Relaxed crystal structures

CaNi3P2 (C2/m), relaxed in r2SCAN:
{"group": "C2/m", "cell": {"a": 14.997, "b": 3.665, "c": 9.158, "beta": 106.7}, "sites": [["Ca", "2a", 0, 0, 0], ["Ca", "4i", 0.1534, 0, 0.6996], ["Ni", "2d", 0, 0.5, 0.5], ["Ni", "4i", 0.0492, 0, 0.3358], ["Ni", "4i", 0.2203, 0, 0.3939], ["Ni", "4i", 0.3201, 0, 0.0291], ["Ni", "4i", 0.3703, 0, 0.791], ["P", "4i", 0.2009, 0, 0.1345], ["P", "4i", 0.3609, 0, 0.5476], ["P", "4i", 0.4688, 0, 0.2254]]}

ScNi3Ga2 (P-3m1), relaxed in r2SCAN:
{"group": "P-3m1", "cell": {"a": 4.086, "c": 5.586}, "sites": [["Sc", "1a", 0, 0, 0], ["Ni", "1b", 0, 0, 0.5], ["Ni", "2d", "1/3", "2/3", 0.2744], ["Ga", "2d", "1/3", "2/3", 0.7063]]}

ScNi3Ga2 (C2/m), no spin, relaxed in r2SCAN:
{"group": "C2/m", "cell": {"a": 13.03, "b": 4.094, "c": 7.038, "beta": 121.32}, "sites": [["Sc", "4i", 0.2505, 0, 0.2057], ["Ni", "2a", 0, 0, 0], ["Ni", "2d", 0, 0.5, 0.5], ["Ni", "4i", 0.4098, 0, 0.0714], ["Ni", "4i", 0.8559, 0, 0.5218], ["Ga", "4i", 0.6265, 0, 0.2957], ["Ga", "4i", 0.0748, 0, 0.7373]]}

HfNi3P2 (C2/m), relaxed in r2SCAN:
{"group": "C2/m", "cell": {"a": 14.555, "b": 3.579, "c": 8.899, "beta": 105.97}, "sites": [["Hf", "2a", 0, 0, 0], ["Hf", "4i", 0.1527, 0, 0.6985], ["Ni", "2d", 0, 0.5, 0.5], ["Ni", "4i", 0.0399, 0, 0.3342], ["Ni", "4i", 0.2178, 0, 0.3922], ["Ni", "4i", 0.3218, 0, 0.0333], ["Ni", "4i", 0.3736, 0, 0.7922], ["P", "4i", 0.1978, 0, 0.1343], ["P", "4i", 0.3605, 0, 0.5402], ["P", "4i", 0.4633, 0, 0.2079]]}

HfNi4P2 (P42/mnm), no spin, relaxed in r2SCAN:
{"group": "P4_2/mnm", "cell": {"a": 6.874, "c": 3.529}, "sites": [["Hf", "2b", 0, 0, 0.5], ["Ni", "8i", 0.0834, 0.3329, 0], ["P", "4g", 0.2194, 0.7806, 0]]}

CaNi5 (P6/mmm), no spin, relaxed in r2SCAN:
{"group": "P6/mmm", "cell": {"a": 4.87, "c": 3.866}, "sites": [["Ca", "1a", 0, 0, 0], ["Ni", "2c", "1/3", "2/3", 0], ["Ni", "3g", 0.5, 0, 0.5]]}

ScNi3Ga2 (C2/m), relaxed in r2SCAN:
{"group": "C2/m", "cell": {"a": 13.03, "b": 4.094, "c": 7.038, "beta": 121.32}, "sites": [["Sc", "4i", 0.2505, 0, 0.2057], ["Ni", "2a", 0, 0, 0], ["Ni", "2d", 0, 0.5, 0.5], ["Ni", "4i", 0.4099, 0, 0.0714], ["Ni", "4i", 0.856, 0, 0.5218], ["Ga", "4i", 0.6265, 0, 0.2958], ["Ga", "4i", 0.0749, 0, 0.7373]]}
